Relaxed structures: WTeSe on HfSeS

In the stack, the two sheets are strained by up to about 3% to share a cell.

The stack (Hf16S16Se35Te19W19), relaxed in r2SCAN+rVV10:
105
Lattice="14.8326 0 0 -7.4163 12.8454 0 0 0 23.8752" pbc="T T F"
Se 1.854 1.071 7.007
Se 5.562 1.07 7.007
Se 9.271 1.07 7.007
Se 12.978 1.07 7.007
Se 0 4.282 7.007
Se 3.708 4.281 7.007
Se 7.416 4.282 7.008
Se 11.124 4.282 7.008
Se -1.855 7.493 7.007
Se 1.855 7.493 7.008
Se 5.562 7.493 7.008
Se 9.271 7.494 7.007
Se -3.708 10.704 7.007
Se 0 10.705 7.007
Se 3.708 10.705 7.007
Se 7.416 10.704 7.008
Hf 0 0 8.608
Hf 3.708 0 8.608
Hf 7.417 0 8.608
Hf 11.124 0 8.608
Hf -1.854 3.211 8.608
Hf 1.855 3.212 8.608
Hf 5.562 3.212 8.608
Hf 9.27 3.211 8.608
Hf -3.709 6.423 8.608
Hf 0 6.423 8.608
Hf 3.708 6.422 8.608
Hf 7.417 6.423 8.608
Hf -5.562 9.634 8.608
Hf -1.854 9.634 8.608
Hf 1.854 9.634 8.608
Hf 5.562 9.634 8.608
S -0.003 2.141 9.983
S 3.707 2.142 9.987
S 7.419 2.138 9.978
S 11.126 2.142 9.986
S 5.559 5.35 9.985
S -1.853 5.351 9.986
S 1.858 5.352 9.984
S 9.268 5.356 9.979
S -3.708 8.562 9.988
S -0.002 8.562 9.975
S 3.708 8.567 9.985
S 7.418 8.562 9.987
S -5.56 11.777 9.976
S -1.855 11.775 9.988
S 1.854 11.776 9.987
S 5.561 11.771 9.983
Se 4.213 0.619 13.395
Se 10.066 1.294 13.395
Se 1.095 1.972 13.398
Se 6.943 2.652 13.403
Se 12.801 3.324 13.394
Se 3.823 4.002 13.392
Se 9.68 4.675 13.402
Se 0.698 5.353 13.398
Se 6.558 6.031 13.398
Se -2.424 6.708 13.395
Se 3.431 7.378 13.397
Se 9.288 8.057 13.393
Se 0.312 8.735 13.406
Se 6.163 9.411 13.395
Se -2.813 10.085 13.394
Se 3.044 10.761 13.394
Se -5.937 11.436 13.404
Se -0.079 12.115 13.394
Se 5.775 12.793 13.399
W 0.31 0.17 15.019
W 6.165 0.845 15.017
W 12.019 1.524 15.017
W 3.044 2.199 15.017
W 8.897 2.873 15.019
W -0.08 3.549 15.017
W 5.774 4.228 15.018
W 11.631 4.903 15.018
W 2.651 5.578 15.018
W 8.508 6.254 15.018
W -0.471 6.93 15.018
W 5.384 7.607 15.017
W -3.594 8.284 15.018
W 2.263 8.958 15.019
W 8.116 9.633 15.018
W -0.862 10.312 15.018
W 4.994 10.987 15.017
W -3.983 11.663 15.018
W 1.871 12.338 15.017
Te 4.214 0.621 16.882
Te 10.068 1.297 16.882
Te 1.091 1.972 16.883
Te 6.946 2.649 16.883
Te 12.801 3.325 16.883
Te 3.823 4.001 16.883
Te 9.678 4.677 16.883
Te 0.7 5.353 16.883
Te 6.555 6.029 16.883
Te -2.422 6.706 16.883
Te 3.433 7.382 16.883
Te 9.287 8.057 16.882
Te 0.31 8.734 16.883
Te 6.165 9.41 16.882
Te -2.813 10.086 16.882
Te 3.043 10.762 16.882
Te -5.935 11.438 16.883
Te -0.08 12.114 16.882
Te 5.774 12.79 16.883
